Relaxed point defects in AgInTeSe (I212121)

Each is one defect in a periodic cell, named by the atoms that it adds and removes. Nearby atoms may have rearranged, and its site needn't be the most stable one. Unless it was free, the lattice is the bulk crystal's, which may come from another functional.

Pd in place of one Ag atom (Ag31In32PdSe32Te32, charge +1, atomic moments summing to 1.5 μB), relaxed in r2SCAN+rVV10:
128
Lattice="-12.4774 0 12.2424 12.4774 0 12.2424 0 12.7393 12.2424" pbc="T T T"
Te -1.372 0.103 2.921
In -3.078 1.604 4.62
In 3.059 1.563 4.624
Ag -0.025 4.753 4.724
Se -4.649 0.083 6.088
Se 1.533 0.052 6.115
Se -1.537 3.1 6.112
In 0.007 1.584 7.612
Te -7.897 0.026 9.207
Te -1.646 0.002 9.183
Te 4.597 0.002 9.181
Te -4.599 3.2 9.167
Te 1.643 3.197 9.168
Te -1.643 6.365 9.189
In -6.255 4.766 10.766
In -0.006 4.765 10.775
In 6.229 4.753 10.774
In -0.015 11.114 10.751
Ag -3.148 1.596 10.904
Ag 3.102 1.596 10.902
Ag 9.419 1.645 10.948
Ag -3.166 7.945 10.899
Ag 3.084 7.954 10.886
Ag -9.471 1.534 10.959
Se -7.831 3.226 12.207
Se -1.562 3.246 12.236
Se 4.684 3.241 12.248
Se -4.697 6.271 12.249
Se 1.563 6.276 12.237
Se -1.55 9.594 12.22
Ag -6.222 1.606 13.58
Ag 0.026 1.594 13.59
Ag 6.273 1.577 13.583
Ag 0.038 7.957 13.598
In -3.115 4.762 13.711
In 3.128 4.768 13.721
In 3.163 11.078 13.768
Te -11.125 3.079 15.18
Te -7.72 0.019 15.296
Te -1.477 0.009 15.296
Te 4.766 0.009 15.293
Te -4.765 3.189 15.31
Te 1.478 3.193 15.313
Te 7.718 3.183 15.31
Te -7.764 6.33 15.274
Te -1.479 6.374 15.287
Te 4.76 6.38 15.297
Te 1.474 9.539 15.336
Te -4.711 9.609 15.299
In -3.126 1.584 16.891
In 3.112 1.587 16.89
In -9.376 7.946 16.878
In 3.116 7.933 16.918
In -3.119 7.955 16.881
In 9.345 7.974 16.91
Ag -6.274 4.774 17.026
Ag -0.024 4.779 17.033
Ag 6.215 4.778 17.033
Ag -6.26 11.151 17.032
Ag -0.058 11.181 16.985
Ag 6.215 11.154 17.035
Se -7.832 3.072 18.333
Se -10.936 6.405 18.328
Se -4.681 6.432 18.344
Se -7.799 9.454 18.346
Se -1.552 9.481 18.338
Se -4.675 0.065 18.37
Se 1.565 0.063 18.366
Se -1.56 3.089 18.366
Se 4.679 3.091 18.369
Se 1.557 6.42 18.383
Se 7.8 6.435 18.365
Se 4.683 9.458 18.367
Ag -9.343 4.777 19.696
Ag -3.113 4.771 19.705
Ag 3.143 4.764 19.734
Ag 9.384 4.775 19.702
Ag 3.139 11.147 19.704
Ag -3.096 11.152 19.701
In -6.238 1.581 19.83
In 0.008 1.579 19.83
In 6.252 1.585 19.834
In -6.232 7.949 19.832
In 0.011 7.967 19.834
In 6.249 7.952 19.844
Te -1.631 0.018 21.445
Te -4.583 3.172 21.429
Te 1.632 3.17 21.431
Te -7.876 6.356 21.419
Te -1.645 6.371 21.413
Te 4.597 6.377 21.432
Te -10.838 9.562 21.39
Te -4.61 9.58 21.4
Te 1.64 9.566 21.416
Te 7.882 9.565 21.413
In -0.002 4.784 22.994
In -0.009 11.143 23.014
In 6.238 11.144 23.006
In -6.25 11.151 23.021
Ag -3.144 7.977 23.122
Ag 3.115 7.983 23.151
Se 7.832 12.665 24.447
Se -4.678 6.287 24.46
Se 1.552 6.289 24.464
Se -7.804 9.604 24.466
Se -1.566 9.618 24.473
Se 4.705 9.62 24.493
Se 1.564 12.649 24.475
Se -4.682 12.651 24.489
Se -1.526 3.284 24.573
Se -10.956 12.598 24.577
Pd 0.011 1.58 25.642
Ag -6.211 7.963 25.838
Ag 0.023 7.98 25.83
In 3.079 4.732 25.914
Ag 6.271 7.963 25.874
In 3.133 11.144 25.949
In 9.407 11.16 25.905
In -3.151 4.825 26
In -3.109 11.138 25.963
Te -1.481 6.408 27.542
Te 1.482 9.567 27.546
Te -4.762 9.563 27.555
Ag -0.026 11.15 29.275
Se -1.555 9.467 30.62
Ag -3.09 11.156 31.969
Ag 3.163 11.155 31.954
In 0.001 7.931 32.074

Pd in place of one Ag atom (Ag31In32PdSe32Te32, charge -1), relaxed in r2SCAN+rVV10:
128
Lattice="-12.4774 0 12.2424 12.4774 0 12.2424 0 12.7393 12.2424" pbc="T T T"
Te -1.393 0.131 2.933
In -3.099 1.53 4.62
In 3.073 1.633 4.63
Ag 0.013 4.762 4.736
Se -4.688 0.056 6.122
Se 1.544 0.064 6.102
Se -1.561 3.092 6.096
In 0.001 1.592 7.57
Te -7.895 0.032 9.217
Te -1.64 0.018 9.184
Te 4.601 0.006 9.182
Te -4.613 3.204 9.163
Te 1.631 3.195 9.167
Te -1.642 6.378 9.181
In -6.261 4.764 10.78
In -0.011 4.775 10.768
In 6.232 4.778 10.773
In 0.017 11.173 10.806
Ag -9.442 1.611 10.935
Ag -3.162 1.603 10.897
Ag 3.093 1.598 10.899
Ag 9.343 1.625 10.938
Ag -3.143 7.974 10.905
Ag 3.086 7.975 10.899
Se 4.681 3.248 12.242
Se -7.81 3.254 12.247
Se -1.567 3.253 12.24
Se -4.681 6.276 12.236
Se 1.556 6.279 12.245
Se -1.564 9.631 12.238
Ag -6.231 1.591 13.593
Ag 0.024 1.597 13.587
Ag 6.29 1.606 13.599
Ag 0.032 7.989 13.596
In -3.117 4.775 13.723
In 3.13 4.771 13.716
In -3.071 11.173 13.759
Te -11.077 3.128 15.239
Te -7.756 0.025 15.29
Te -1.489 0.015 15.291
Te 4.757 0.021 15.289
Te -4.767 3.191 15.309
Te 1.479 3.194 15.31
Te 7.741 3.193 15.323
Te -7.721 6.391 15.286
Te -1.488 6.393 15.292
Te 4.754 6.386 15.295
Te -4.759 9.569 15.303
Te 1.471 9.593 15.318
In -3.138 1.586 16.899
In 3.106 1.584 16.9
In 9.349 7.95 16.884
In -9.361 7.952 16.898
In -3.142 7.968 16.895
In 3.098 7.972 16.884
Ag -6.274 4.79 17.026
Ag -0.033 4.788 17.027
Ag 6.217 4.777 17.016
Ag -6.271 11.15 17.021
Ag -0.112 11.224 16.962
Ag 6.183 11.174 17.012
Se -1.557 9.478 18.34
Se -4.684 0.059 18.365
Se 1.554 0.064 18.368
Se -7.794 3.096 18.367
Se -1.561 3.087 18.365
Se 4.677 3.092 18.362
Se -10.923 6.428 18.351
Se -4.681 6.436 18.368
Se 1.558 6.444 18.361
Se 7.794 6.437 18.363
Se -7.803 9.467 18.371
Se 4.675 9.464 18.363
Ag -9.334 4.782 19.707
Ag -3.093 4.782 19.719
Ag 3.142 4.785 19.707
Ag 9.389 4.771 19.7
Ag -3.092 11.15 19.709
Ag 3.131 11.164 19.7
In -6.23 1.596 19.84
In 6.24 1.572 19.838
In -6.233 7.958 19.841
In -0.007 7.963 19.831
In 6.244 7.958 19.838
In 0.003 1.583 19.859
Te -1.642 0.01 21.449
Te -4.596 3.196 21.427
Te 1.627 3.216 21.41
Te -7.881 6.378 21.431
Te -1.638 6.381 21.43
Te 4.597 6.38 21.43
Te -10.847 9.576 21.412
Te -4.606 9.574 21.415
Te 1.633 9.57 21.408
Te 7.873 9.57 21.413
In -0.045 4.744 23.046
In -6.263 11.139 23.014
In -0.015 11.144 23.007
In 6.234 11.151 23.022
Ag -3.154 7.964 23.144
Ag 3.077 7.961 23.147
Se -1.487 3.165 24.543
Se -4.673 6.265 24.489
Se 1.559 6.261 24.48
Se -7.806 9.622 24.488
Se -1.561 9.62 24.483
Se 4.672 9.62 24.477
Se -4.685 12.646 24.482
Se 1.56 12.643 24.482
Se 7.803 12.64 24.488
Se -10.987 12.724 24.544
Pd 0.066 1.624 25.83
Ag -6.209 7.965 25.832
Ag 0.029 7.954 25.829
Ag 6.265 7.971 25.829
In -3.078 4.719 25.928
In -9.388 11.179 25.925
In 3.094 4.746 25.999
In -3.119 11.138 25.957
In 3.129 11.137 25.964
Te -1.488 6.373 27.528
Te -4.767 9.57 27.558
Te 1.48 9.558 27.554
Ag -0.031 11.151 29.267
Se -1.567 9.46 30.605
Ag -3.081 11.16 31.967
Ag 3.154 11.165 31.972
In 0.015 7.958 32.077

Pd in place of one Ag atom (Ag31In32PdSe32Te32, atomic moments summing to 0.8 μB), relaxed in r2SCAN+rVV10:
128
Lattice="-12.4774 0 12.2424 12.4774 0 12.2424 0 12.7393 12.2424" pbc="T T T"
Te -1.437 0.097 2.874
In -3.091 1.565 4.596
In 3.075 1.619 4.592
Ag 0.051 4.703 4.676
Se -4.664 0.071 6.094
Se 1.543 0.078 6.074
Se -1.544 3.097 6.071
In 0.005 1.592 7.569
Te -7.891 0.039 9.21
Te -1.637 0.016 9.17
Te 4.586 0.007 9.165
Te -4.593 3.197 9.158
Te 1.635 3.19 9.162
Te -1.638 6.366 9.17
In -6.253 4.76 10.761
In -0.009 4.765 10.764
In 6.227 4.772 10.764
In -0.007 11.136 10.825
Ag -3.147 1.593 10.902
Ag 3.099 1.595 10.904
Ag 9.375 1.621 10.947
Ag -3.171 7.945 10.881
Ag 3.073 7.959 10.891
Ag -9.458 1.558 10.959
Se -7.818 3.254 12.216
Se -1.566 3.251 12.237
Se 4.68 3.253 12.237
Se -4.69 6.269 12.235
Se 1.552 6.277 12.238
Se -1.588 9.597 12.233
Ag -6.236 1.607 13.57
Ag 0.018 1.592 13.589
Ag 6.27 1.585 13.582
Ag 0.022 7.97 13.593
In -3.119 4.769 13.718
In 3.125 4.772 13.713
In 9.308 4.817 13.766
Te -11.06 3.075 15.102
Te -7.698 0.022 15.31
Te -1.482 0.009 15.295
Te 4.757 0.014 15.29
Te -4.767 3.185 15.306
Te 1.475 3.195 15.306
Te 7.694 3.186 15.324
Te -7.713 6.385 15.299
Te -1.484 6.381 15.292
Te 4.75 6.384 15.297
Te -4.772 9.559 15.316
Te 1.47 9.554 15.326
In -3.13 1.586 16.893
In 3.101 1.584 16.891
In 3.095 7.94 16.91
In -9.37 7.959 16.892
In -3.122 7.963 16.894
In 9.356 7.965 16.903
Ag -0.086 11.228 16.94
Ag -6.256 4.779 17.038
Ag -0.026 4.779 17.032
Ag 6.199 4.782 17.042
Ag 6.22 11.147 17.042
Ag -6.272 11.154 17.039
Se -7.818 3.094 18.341
Se -10.935 6.417 18.323
Se -1.541 9.488 18.328
Se -4.67 0.066 18.375
Se 1.559 0.065 18.37
Se -1.559 3.087 18.365
Se 4.664 3.089 18.37
Se -4.671 6.441 18.367
Se 1.547 6.424 18.383
Se 7.797 6.438 18.358
Se -7.81 9.47 18.368
Se 4.669 9.458 18.359
Ag -9.352 4.784 19.703
Ag -3.101 4.773 19.717
Ag 3.132 4.766 19.734
Ag 9.386 4.766 19.691
Ag -3.093 11.151 19.697
Ag 3.12 11.157 19.688
In -6.239 1.592 19.83
In 6.255 1.582 19.827
In -6.235 7.958 19.836
In -0.007 7.965 19.841
In 6.242 7.954 19.834
In 0.004 1.581 19.851
Te -4.592 3.181 21.429
Te 1.618 3.191 21.444
Te -7.884 6.374 21.419
Te -1.635 6.362 21.437
Te 4.596 6.378 21.428
Te -10.853 9.585 21.416
Te -4.608 9.585 21.397
Te 1.632 9.574 21.406
Te 7.871 9.569 21.404
Te -1.623 0.008 21.466
In 6.218 11.145 22.998
In -6.254 11.151 23.014
In -0.015 11.15 23.007
In -0.014 4.769 23.058
Ag -3.149 7.985 23.117
Ag 3.089 7.97 23.141
Se -4.684 6.296 24.46
Se 1.568 6.289 24.486
Se -7.799 9.605 24.464
Se -1.566 9.623 24.473
Se 4.673 9.623 24.473
Se -4.682 12.65 24.484
Se 7.797 12.639 24.459
Se 1.559 12.651 24.477
Se -1.573 3.272 24.585
Se -10.92 12.624 24.598
Pd -0.02 1.576 25.591
Ag -6.216 7.962 25.839
Ag 0.015 7.966 25.83
Ag 6.259 7.968 25.827
In 3.132 4.776 25.97
In -9.3 11.093 26.017
In -3.113 11.14 25.959
In 3.125 11.142 25.956
In 9.349 11.13 25.96
Te -1.477 6.386 27.548
Te 1.476 9.561 27.546
Te -4.759 9.559 27.554
Ag -0.023 11.15 29.275
Se -1.557 9.47 30.616
Ag -3.08 11.161 31.976
Ag 3.16 11.165 31.979
In 0.015 7.948 32.077

Pd in place of one Ag atom (Ag31In32PdSe32Te32, charge +2, atomic moments summing to 0.8 μB), relaxed in r2SCAN+rVV10:
128
Lattice="-12.4774 0 12.2424 12.4774 0 12.2424 0 12.7393 12.2424" pbc="T T T"
Te -1.382 0.095 2.934
In -3.091 1.612 4.63
In 3.068 1.56 4.64
Ag -0.036 4.754 4.709
Se 1.529 0.047 6.121
Se -4.659 0.069 6.083
Se -1.538 3.106 6.119
In 0.006 1.584 7.622
Te -7.892 0.014 9.204
Te -1.65 -0.001 9.19
Te 4.596 0.005 9.184
Te -4.601 3.201 9.164
Te 1.645 3.204 9.171
Te -1.638 6.359 9.184
In -6.258 4.763 10.777
In -0.009 4.761 10.787
In 6.226 4.763 10.776
In -0.016 11.112 10.754
Ag -9.46 1.535 10.943
Ag -3.156 1.597 10.893
Ag 3.094 1.598 10.896
Ag 9.405 1.636 10.933
Ag -3.172 7.943 10.875
Ag 3.083 7.955 10.874
Se -7.831 3.221 12.216
Se -1.569 3.235 12.237
Se 4.681 3.239 12.241
Se -4.69 6.271 12.246
Se 1.569 6.274 12.235
Se -1.555 9.578 12.215
Ag -6.218 1.605 13.578
Ag 0.026 1.598 13.587
Ag 6.275 1.592 13.579
Ag 0.04 7.951 13.591
In -3.116 4.759 13.716
In 3.129 4.763 13.719
In 3.161 11.086 13.77
Te -11.112 3.085 15.191
Te -7.714 0.027 15.292
Te -1.479 0.02 15.286
Te 4.766 0.023 15.281
Te -4.763 3.181 15.309
Te 1.479 3.185 15.307
Te 7.714 3.19 15.299
Te -7.758 6.348 15.274
Te -1.481 6.378 15.281
Te 4.761 6.385 15.285
Te 1.475 9.532 15.329
Te -4.725 9.59 15.297
In -3.126 1.583 16.899
In 3.113 1.583 16.895
In -3.125 7.944 16.89
In 3.118 7.931 16.922
In -9.374 7.956 16.887
In 9.34 7.97 16.912
Ag -6.276 4.778 17.007
Ag -0.029 4.778 17.008
Ag 6.208 4.78 17.012
Ag -6.264 11.154 17.004
Ag -0.057 11.174 16.98
Ag 6.208 11.156 17.019
Se -7.829 3.09 18.335
Se -10.936 6.405 18.32
Se -4.688 6.422 18.349
Se -7.793 9.463 18.344
Se -1.558 9.477 18.341
Se -4.683 0.061 18.363
Se 1.561 0.053 18.355
Se -1.556 3.097 18.359
Se 4.684 3.094 18.358
Se 1.549 6.413 18.372
Se 7.792 6.427 18.358
Se 4.683 9.463 18.364
Ag -9.347 4.786 19.698
Ag -3.104 4.776 19.705
Ag 3.146 4.769 19.715
Ag 9.38 4.78 19.703
Ag -3.094 11.159 19.696
Ag 3.145 11.153 19.705
In -6.24 1.584 19.83
In 0.011 1.58 19.823
In 6.252 1.584 19.83
In 6.246 7.949 19.844
In -6.232 7.952 19.832
In 0.01 7.961 19.836
Te -1.631 0.011 21.433
Te -4.586 3.185 21.426
Te 1.643 3.177 21.417
Te -7.88 6.36 21.415
Te -1.643 6.365 21.42
Te 4.594 6.37 21.429
Te -10.831 9.565 21.386
Te -4.608 9.589 21.392
Te 1.635 9.579 21.408
Te 7.88 9.572 21.404
In 0.012 4.78 23.001
In -6.249 11.142 23.028
In -0.01 11.145 23.027
In 6.236 11.14 23.014
Ag -3.147 7.985 23.104
Ag 3.104 7.988 23.124
Se -4.675 6.298 24.454
Se 1.555 6.305 24.466
Se -7.812 9.599 24.468
Se -1.575 9.62 24.473
Se 4.688 9.616 24.487
Se -4.683 12.653 24.486
Se 1.564 12.656 24.481
Se 7.828 12.665 24.457
Se -1.519 3.266 24.566
Se -10.959 12.613 24.574
Pd 0.014 1.576 25.678
Ag -6.211 7.967 25.83
Ag 0.026 7.996 25.825
Ag 6.267 7.965 25.849
In 3.088 4.749 25.918
In 9.398 11.138 25.906
In -3.143 4.823 25.984
In -3.113 11.144 25.964
In 3.133 11.148 25.955
Te -1.482 6.419 27.526
Te -4.765 9.563 27.55
Te 1.482 9.571 27.545
Ag -0.034 11.156 29.253
Se -1.553 9.471 30.608
Ag 3.162 11.155 31.946
Ag -3.092 11.157 31.954
In 0.001 7.934 32.069

One Ag vacancy (Ag15In16Se16Te16), relaxed in r2SCAN+rVV10:
63
Lattice="0 12.7393 0 0 -6.3696 12.2424 12.4774 19.1089 0" pbc="T T T"
Se 1.549 6.292 0.005
Se 4.693 9.615 0.014
Se 7.785 12.679 0.014
Se 10.929 28.741 0.005
Se 1.462 12.708 0.163
Se 11.015 22.325 0.163
Ag 0 7.962 1.393
In 3.12 11.167 1.443
Ag 6.204 14.36 1.373
Ag 6.273 20.673 1.373
In 9.358 23.866 1.443
In 3.036 4.714 1.499
In 9.441 17.58 1.499
Te 1.372 2.953 2.855
Te 11.105 19.341 2.855
Te 4.711 6.342 3.037
Te 7.767 15.951 3.037
Te 1.487 9.586 3.081
Te 4.757 12.736 3.088
Te 7.72 22.297 3.088
Te 10.991 25.447 3.081
Ag 0.121 4.641 4.627
In 3.102 7.951 4.649
In 9.375 14.342 4.649
In 3.07 14.375 4.613
Ag 12.357 17.653 4.627
In 9.408 20.658 4.613
Ag 6.239 17.517 4.739
Ag 6.239 11.147 4.804
Se 1.547 0.071 6.102
Se 1.528 6.409 6.08
Se 4.666 9.462 6.135
Se 7.811 12.832 6.135
Se 4.661 15.866 6.107
Se 10.949 15.885 6.08
Se 7.817 19.168 6.107
Se 10.93 22.223 6.102
Ag 3.107 4.799 7.483
Ag 3.087 11.144 7.481
Ag 9.39 11.15 7.481
Ag 9.37 17.495 7.483
In 0 1.592 7.584
In 6.251 7.945 7.584
In 0 7.962 7.57
In 6.226 14.349 7.584
Te 1.631 3.19 9.194
Te 4.593 6.385 9.206
Te 1.615 9.547 9.203
Te 7.873 9.562 9.177
Te 4.605 12.732 9.177
Te 10.862 12.747 9.203
Te 7.884 15.909 9.206
Te 10.846 19.104 9.194
In 0.053 4.813 10.834
In 6.239 4.777 10.783
In 6.239 11.147 10.801
In 12.425 17.48 10.834
Ag 3.119 1.583 10.897
Ag 9.358 20.711 10.897
Ag 3.014 7.886 10.958
Ag 9.463 14.408 10.958
Se 4.645 9.624 12.226
Se 7.833 12.67 12.226
